Relaxed structures from a DFT study of AlCl adsorbed on Al-terminated θ-CuAl2(001) precovered with 15.7 Al per nm²

They can include metastable forms and reference structures, such as a clean host or a free molecule. Learned potentials proposed many of the starting structures, and made any amorphous part.

A slab (Al88ClCu24), relaxed in rev-vdW-DF2 with the first 48 atoms held:
113
Lattice="12.0884 0 0 0 12.0884 0 0 0 27.5" pbc="T T F"
Al 3.979 0.957 6
Al 10.023 0.957 6
Al 0.957 2.065 6
Al 7.001 2.065 6
Al 5.088 3.979 6
Al 11.132 3.979 6
Al 2.065 5.088 6
Al 8.11 5.088 6
Al 3.979 7.001 6
Al 10.023 7.001 6
Al 0.957 8.11 6
Al 7.001 8.11 6
Al 5.088 10.023 6
Al 11.132 10.023 6
Al 2.065 11.132 6
Al 8.11 11.132 6
Cu 0 0 7.218
Cu 6.044 0 7.218
Cu 3.022 3.022 7.218
Cu 9.066 3.022 7.218
Cu 0 6.044 7.218
Cu 6.044 6.044 7.218
Cu 3.022 9.066 7.218
Cu 9.066 9.066 7.218
Al 2.065 0.957 8.435
Al 8.11 0.957 8.435
Al 5.088 2.065 8.435
Al 11.132 2.065 8.435
Al 0.957 3.979 8.435
Al 7.001 3.979 8.435
Al 3.979 5.088 8.435
Al 10.023 5.088 8.435
Al 2.065 7.001 8.435
Al 8.11 7.001 8.435
Al 5.088 8.11 8.435
Al 11.132 8.11 8.435
Al 0.957 10.023 8.435
Al 7.001 10.023 8.435
Al 3.979 11.132 8.435
Al 10.023 11.132 8.435
Cu 0 0 9.653
Cu 6.044 0 9.653
Cu 3.022 3.022 9.653
Cu 9.066 3.022 9.653
Cu 0 6.044 9.653
Cu 6.044 6.044 9.653
Cu 3.022 9.066 9.653
Cu 9.066 9.066 9.653
Al 3.979 0.938 10.792
Al 7.035 2.024 10.842
Al 0.958 2.058 10.839
Al 5.069 3.988 10.818
Al 11.161 3.951 10.814
Al 2.089 5.11 10.816
Al 8.108 5.105 10.764
Al 9.997 7.003 10.76
Al 0.961 8.093 10.817
Al 6.966 8.137 10.819
Al 5.098 10.008 10.839
Al 11.085 10.077 10.841
Al 2.08 11.144 10.787
Al 10.013 0.94 10.856
Al 3.979 7.002 10.863
Al 8.098 11.143 10.876
Cu 0.018 0.019 12.136
Cu 3.023 3.019 12.068
Cu 9.101 3.019 12.123
Cu 12.079 6.033 12.128
Cu 3.019 9.003 12.135
Cu 9.027 9.118 12.136
Cu 6.062 12.087 12.146
Cu 5.971 6.043 12.151
Al 5.07 2.113 13.05
Al 6.969 3.917 12.96
Al 9.891 5.219 12.975
Al 11.136 8.151 12.983
Al 0.901 9.979 12.976
Al 0.966 3.966 13.115
Al 3.995 11.082 13.123
Al 2.122 1.008 13.182
Al 7.952 7.139 13.181
Al 8.147 0.952 13.329
Al 11.111 2.031 13.272
Al 2.111 6.864 13.292
Al 10.023 11.201 13.329
Al 3.936 4.922 13.407
Al 5.05 8.078 13.401
Al 6.976 10.037 13.378
Al 2.741 9.127 14.749
Al 5.88 0.22 14.804
Al 8.957 3.275 14.759
Al 6.179 5.804 14.763
Al 11.853 6.224 14.758
Al 9.252 8.928 14.771
Al 0.256 11.901 14.814
Al 0.801 2.502 15.35
Al 3.504 2.476 15.302
Al 6.244 3.019 15.398
Al 12.026 9.064 15.39
Al 2.073 4.92 15.492
Al 9.029 6.066 15.472
Al 3.028 11.864 15.556
Al 5.107 9.903 15.696
Al 10.539 1.485 16.018
Al 4.344 7.327 16.136
Al 7.649 10.625 16.15
Al 7.118 7.918 16.153
Al 7.927 1.203 16.314
Al 10.315 10.904 16.313
Al 11.006 4.251 16.394
Al 1.634 7.349 16.475
Al 4.502 4.662 16.561
Cl 10.994 4.666 18.507

A slab (Al88ClCu24), relaxed in rev-vdW-DF2 with the first 48 atoms held:
113
Lattice="12.0884 0 0 0 12.0884 0 0 0 27.5" pbc="T T F"
Al 3.979 0.957 6
Al 10.023 0.957 6
Al 0.957 2.065 6
Al 7.001 2.065 6
Al 5.088 3.979 6
Al 11.132 3.979 6
Al 2.065 5.088 6
Al 8.11 5.088 6
Al 3.979 7.001 6
Al 10.023 7.001 6
Al 0.957 8.11 6
Al 7.001 8.11 6
Al 5.088 10.023 6
Al 11.132 10.023 6
Al 2.065 11.132 6
Al 8.11 11.132 6
Cu 0 0 7.218
Cu 6.044 0 7.218
Cu 3.022 3.022 7.218
Cu 9.066 3.022 7.218
Cu 0 6.044 7.218
Cu 6.044 6.044 7.218
Cu 3.022 9.066 7.218
Cu 9.066 9.066 7.218
Al 2.065 0.957 8.435
Al 8.11 0.957 8.435
Al 5.088 2.065 8.435
Al 11.132 2.065 8.435
Al 0.957 3.979 8.435
Al 7.001 3.979 8.435
Al 3.979 5.088 8.435
Al 10.023 5.088 8.435
Al 2.065 7.001 8.435
Al 8.11 7.001 8.435
Al 5.088 8.11 8.435
Al 11.132 8.11 8.435
Al 0.957 10.023 8.435
Al 7.001 10.023 8.435
Al 3.979 11.132 8.435
Al 10.023 11.132 8.435
Cu 0 0 9.653
Cu 6.044 0 9.653
Cu 3.022 3.022 9.653
Cu 9.066 3.022 9.653
Cu 0 6.044 9.653
Cu 6.044 6.044 9.653
Cu 3.022 9.066 9.653
Cu 9.066 9.066 9.653
Al 4.006 0.947 10.798
Al 7.037 2.015 10.845
Al 0.931 2.086 10.806
Al 5.078 3.96 10.818
Al 11.135 3.975 10.805
Al 2.102 5.125 10.79
Al 8.122 5.105 10.773
Al 9.997 7.009 10.776
Al 0.94 8.127 10.787
Al 6.972 8.123 10.839
Al 5.109 10 10.834
Al 11.081 10.074 10.836
Al 2.09 11.135 10.759
Al 10.006 0.939 10.855
Al 3.997 7.01 10.875
Al 8.099 11.13 10.889
Cu 12.08 0.044 12.129
Cu 2.996 3.001 12.106
Cu 9.117 3.014 12.128
Cu 12.065 6.074 12.101
Cu 9.029 9.088 12.138
Cu 5.978 6.023 12.155
Cu 3.017 8.994 12.154
Cu 6.076 12.079 12.151
Al 6.985 3.887 12.933
Al 2.19 0.814 12.991
Al 0.905 3.992 13.027
Al 11.154 8.158 13.007
Al 0.904 10.018 12.974
Al 5.039 2.085 13.13
Al 9.966 5.177 13.051
Al 2.05 6.896 13.214
Al 8.009 7.049 13.169
Al 4.099 10.988 13.172
Al 8.161 0.959 13.289
Al 11.12 2.039 13.318
Al 3.929 4.975 13.331
Al 10.017 11.162 13.307
Al 5.046 8.024 13.443
Al 6.986 9.988 13.369
Al 5.978 0.155 14.813
Al 2.736 2.754 14.825
Al 9.077 3.259 14.809
Al 6.183 5.727 14.771
Al 9.23 8.89 14.783
Al 2.724 9.114 14.77
Al 0.251 12.016 14.764
Al 11.771 6.284 14.939
Al 6.43 2.949 15.35
Al 2.155 5.333 15.437
Al 12.001 9.185 15.367
Al 2.929 11.91 15.42
Al 0.047 3.568 15.475
Al 9.032 6.002 15.509
Al 5.105 9.831 15.694
Al 8.15 1.081 16.217
Al 10.749 1.547 16.228
Al 4.3 7.231 16.175
Al 7.081 7.83 16.181
Al 7.621 10.527 16.216
Al 10.265 10.995 16.223
Al 4.421 4.408 16.344
Al 4.47 1.623 16.674
Al 1.566 7.576 16.675
Cl 4.689 1.237 18.775

A slab (Al88ClCu24), relaxed in rev-vdW-DF2 with the first 48 atoms held:
113
Lattice="12.0884 0 0 0 12.0884 0 0 0 27.5" pbc="T T F"
Al 3.979 0.957 6
Al 10.023 0.957 6
Al 0.957 2.065 6
Al 7.001 2.065 6
Al 5.088 3.979 6
Al 11.132 3.979 6
Al 2.065 5.088 6
Al 8.11 5.088 6
Al 3.979 7.001 6
Al 10.023 7.001 6
Al 0.957 8.11 6
Al 7.001 8.11 6
Al 5.088 10.023 6
Al 11.132 10.023 6
Al 2.065 11.132 6
Al 8.11 11.132 6
Cu 0 0 7.218
Cu 6.044 0 7.218
Cu 3.022 3.022 7.218
Cu 9.066 3.022 7.218
Cu 0 6.044 7.218
Cu 6.044 6.044 7.218
Cu 3.022 9.066 7.218
Cu 9.066 9.066 7.218
Al 2.065 0.957 8.435
Al 8.11 0.957 8.435
Al 5.088 2.065 8.435
Al 11.132 2.065 8.435
Al 0.957 3.979 8.435
Al 7.001 3.979 8.435
Al 3.979 5.088 8.435
Al 10.023 5.088 8.435
Al 2.065 7.001 8.435
Al 8.11 7.001 8.435
Al 5.088 8.11 8.435
Al 11.132 8.11 8.435
Al 0.957 10.023 8.435
Al 7.001 10.023 8.435
Al 3.979 11.132 8.435
Al 10.023 11.132 8.435
Cu 0 0 9.653
Cu 6.044 0 9.653
Cu 3.022 3.022 9.653
Cu 9.066 3.022 9.653
Cu 0 6.044 9.653
Cu 6.044 6.044 9.653
Cu 3.022 9.066 9.653
Cu 9.066 9.066 9.653
Al 9.988 0.921 10.806
Al 3.96 0.958 10.786
Al 0.953 2.064 10.832
Al 6.998 2.081 10.793
Al 11.161 3.942 10.801
Al 5.043 4.051 10.835
Al 2.087 5.103 10.847
Al 8.107 5.11 10.762
Al 10.002 6.991 10.758
Al 0.983 8.079 10.826
Al 5.112 10.009 10.849
Al 11.109 10.025 10.809
Al 2.07 11.14 10.793
Al 3.981 7.026 10.873
Al 6.992 8.129 10.869
Al 8.086 11.124 10.865
Cu 6.067 0.046 12.141
Cu 2.985 3.017 12.12
Cu 9.065 3.011 12.105
Cu 0.019 5.997 12.107
Cu 6.019 6.116 12.148
Cu 3.011 9.074 12.138
Cu 12.074 12.079 12.088
Cu 9.031 9.112 12.165
Al 5.125 2.21 12.944
Al 7.013 4.012 13.022
Al 9.934 5.166 12.975
Al 11.133 8.085 12.992
Al 0.853 9.983 13.002
Al 11.13 2.058 13.112
Al 3.925 11.212 13.064
Al 1.93 0.985 13.222
Al 8.187 0.931 13.254
Al 0.986 3.961 13.287
Al 3.874 5.092 13.26
Al 2.079 6.993 13.263
Al 8.07 7.059 13.306
Al 5.068 8.197 13.349
Al 10.111 11.185 13.3
Al 7 10.118 13.392
Al 5.905 0.414 14.733
Al 6.038 5.896 14.698
Al 11.967 6.084 14.71
Al 9.239 9.025 14.749
Al 3.193 2.793 14.814
Al 8.991 3.165 14.762
Al 2.738 9.257 14.772
Al 0.425 11.603 15.179
Al 0.373 2.242 15.42
Al 5.983 3.188 15.378
Al 12.082 8.821 15.39
Al 3.126 0.04 15.543
Al 10.051 0.797 15.455
Al 9.47 5.659 15.541
Al 5.131 10.116 15.5
Al 7.762 10.904 16.1
Al 1.452 4.462 16.187
Al 1.9 7.115 16.218
Al 7.673 7.378 16.178
Al 4.564 7.581 16.183
Al 4.08 4.903 16.26
Al 7.678 1.494 16.498
Al 10.451 10.532 16.639
Al 6.404 9.118 17.594
Cl 6.003 9.336 19.673

A slab (Al88ClCu24), relaxed in rev-vdW-DF2 with the first 48 atoms held:
113
Lattice="12.0884 0 0 0 12.0884 0 0 0 27.5" pbc="T T F"
Al 3.979 0.957 6
Al 10.023 0.957 6
Al 0.957 2.065 6
Al 7.001 2.065 6
Al 5.088 3.979 6
Al 11.132 3.979 6
Al 2.065 5.088 6
Al 8.11 5.088 6
Al 3.979 7.001 6
Al 10.023 7.001 6
Al 0.957 8.11 6
Al 7.001 8.11 6
Al 5.088 10.023 6
Al 11.132 10.023 6
Al 2.065 11.132 6
Al 8.11 11.132 6
Cu 0 0 7.218
Cu 6.044 0 7.218
Cu 3.022 3.022 7.218
Cu 9.066 3.022 7.218
Cu 0 6.044 7.218
Cu 6.044 6.044 7.218
Cu 3.022 9.066 7.218
Cu 9.066 9.066 7.218
Al 2.065 0.957 8.435
Al 8.11 0.957 8.435
Al 5.088 2.065 8.435
Al 11.132 2.065 8.435
Al 0.957 3.979 8.435
Al 7.001 3.979 8.435
Al 3.979 5.088 8.435
Al 10.023 5.088 8.435
Al 2.065 7.001 8.435
Al 8.11 7.001 8.435
Al 5.088 8.11 8.435
Al 11.132 8.11 8.435
Al 0.957 10.023 8.435
Al 7.001 10.023 8.435
Al 3.979 11.132 8.435
Al 10.023 11.132 8.435
Cu 0 0 9.653
Cu 6.044 0 9.653
Cu 3.022 3.022 9.653
Cu 9.066 3.022 9.653
Cu 0 6.044 9.653
Cu 6.044 6.044 9.653
Cu 3.022 9.066 9.653
Cu 9.066 9.066 9.653
Al 3.974 0.942 10.759
Al 9.986 0.926 10.83
Al 7.014 2.041 10.824
Al 0.928 2.09 10.79
Al 5.05 4.012 10.825
Al 11.137 3.968 10.81
Al 2.093 5.118 10.845
Al 8.129 5.099 10.774
Al 10.028 6.996 10.787
Al 0.989 8.084 10.835
Al 6.992 8.133 10.836
Al 5.114 10.005 10.824
Al 11.114 10.036 10.824
Al 2.074 11.127 10.766
Al 3.999 7.012 10.873
Al 8.104 11.12 10.868
Cu 2.979 3.05 12.117
Cu 9.041 3.006 12.138
Cu 0.03 6.026 12.114
Cu 6.047 6.075 12.127
Cu 3.057 9.045 12.117
Cu 9.069 9.098 12.145
Cu 6.088 12.083 12.14
Cu 12.083 12.079 12.124
Al 2.14 0.907 12.984
Al 5.057 2.084 13.014
Al 6.902 3.93 12.955
Al 11.181 8.12 13.031
Al 0.94 9.98 13.011
Al 11.155 2.078 13.116
Al 10.071 5.045 13.101
Al 8.161 6.963 13.102
Al 4.003 11.098 13.123
Al 2.116 6.946 13.222
Al 8.171 0.968 13.35
Al 0.966 4.001 13.299
Al 3.976 5.092 13.275
Al 5.123 8.128 13.322
Al 6.988 10.014 13.325
Al 10.03 11.184 13.33
Al 5.878 0.113 14.703
Al 6.234 5.915 14.734
Al 9.157 8.925 14.708
Al 2.905 9.175 14.715
Al 3.08 2.857 14.781
Al 11.971 6.17 14.792
Al 0.305 12.017 14.764
Al 8.684 3.418 14.877
Al 2.963 0.177 15.428
Al 5.825 3.205 15.383
Al 11.348 3.45 15.436
Al 0.244 8.891 15.411
Al 10.045 1.071 15.5
Al 9.275 6.059 15.483
Al 2.054 7.04 16.146
Al 4.698 7.704 16.132
Al 4.088 5.033 16.184
Al 7.343 10.408 16.169
Al 10.565 10.608 16.186
Al 7.511 1.426 16.26
Al 1.482 4.437 16.266
Al 7.413 7.693 16.417
Al 4.622 10.444 16.379
Al 8.913 11.887 17.713
Cl 9.169 0.065 19.808

A slab (Al88ClCu24), relaxed in rev-vdW-DF2 with the first 48 atoms held:
113
Lattice="12.0884 0 0 0 12.0884 0 0 0 27.5" pbc="T T F"
Al 3.979 0.957 6
Al 10.023 0.957 6
Al 0.957 2.065 6
Al 7.001 2.065 6
Al 5.088 3.979 6
Al 11.132 3.979 6
Al 2.065 5.088 6
Al 8.11 5.088 6
Al 3.979 7.001 6
Al 10.023 7.001 6
Al 0.957 8.11 6
Al 7.001 8.11 6
Al 5.088 10.023 6
Al 11.132 10.023 6
Al 2.065 11.132 6
Al 8.11 11.132 6
Cu 0 0 7.218
Cu 6.044 0 7.218
Cu 3.022 3.022 7.218
Cu 9.066 3.022 7.218
Cu 0 6.044 7.218
Cu 6.044 6.044 7.218
Cu 3.022 9.066 7.218
Cu 9.066 9.066 7.218
Al 2.065 0.957 8.435
Al 8.11 0.957 8.435
Al 5.088 2.065 8.435
Al 11.132 2.065 8.435
Al 0.957 3.979 8.435
Al 7.001 3.979 8.435
Al 3.979 5.088 8.435
Al 10.023 5.088 8.435
Al 2.065 7.001 8.435
Al 8.11 7.001 8.435
Al 5.088 8.11 8.435
Al 11.132 8.11 8.435
Al 0.957 10.023 8.435
Al 7.001 10.023 8.435
Al 3.979 11.132 8.435
Al 10.023 11.132 8.435
Cu 0 0 9.653
Cu 6.044 0 9.653
Cu 3.022 3.022 9.653
Cu 9.066 3.022 9.653
Cu 0 6.044 9.653
Cu 6.044 6.044 9.653
Cu 3.022 9.066 9.653
Cu 9.066 9.066 9.653
Al 3.969 0.927 10.762
Al 10.004 0.911 10.756
Al 0.925 2.1 10.81
Al 6.966 2.108 10.766
Al 11.126 4.001 10.822
Al 8.096 5.087 10.819
Al 10.012 6.968 10.803
Al 11.155 10.018 10.82
Al 2.075 11.105 10.786
Al 5.038 4.035 10.865
Al 2.07 5.102 10.872
Al 3.992 6.992 10.906
Al 1.014 8.07 10.852
Al 6.991 8.114 10.867
Al 5.105 9.997 10.854
Al 8.116 11.085 10.851
Cu 9.064 3.001 12.014
Cu 12.085 0.016 12.118
Cu 2.99 3.013 12.124
Cu 12.04 5.997 12.14
Cu 6.102 12.066 12.117
Cu 6.034 6.007 12.181
Cu 3.069 9.036 12.171
Cu 9.105 9.061 12.153
Al 2.194 0.82 12.944
Al 8.29 0.915 12.982
Al 5.148 2.146 12.958
Al 11.126 2.127 13.023
Al 11.291 8.174 12.967
Al 8.171 6.914 13.093
Al 0.996 10.11 13.15
Al 7.157 3.918 13.205
Al 1.001 4.027 13.323
Al 10.011 4.831 13.318
Al 3.937 5.04 13.327
Al 2.05 6.915 13.259
Al 4.143 11.038 13.277
Al 5.131 8.083 13.385
Al 7.096 9.992 13.378
Al 10.118 11.076 13.364
Al 6.184 0.236 14.624
Al 0.078 0.298 14.815
Al 3.066 2.652 14.806
Al 6.158 5.842 14.844
Al 11.804 6.154 14.802
Al 9.402 8.832 14.785
Al 2.88 9.118 14.793
Al 9.505 0.97 15.359
Al 5.753 3.026 15.419
Al 11.182 3.243 15.439
Al 0.142 8.899 15.447
Al 2.641 11.927 15.382
Al 8.99 6.165 15.58
Al 8.423 3.517 15.746
Al 6.963 8.289 15.687
Al 1.366 4.314 16.13
Al 1.886 6.963 16.147
Al 4.939 10.409 16.134
Al 3.987 4.896 16.23
Al 7.859 10.79 16.16
Al 4.496 7.589 16.284
Al 10.559 10.763 16.3
Al 7.213 1.303 16.943
Al 4.465 1.005 16.966
Cl 3.563 1.589 18.835
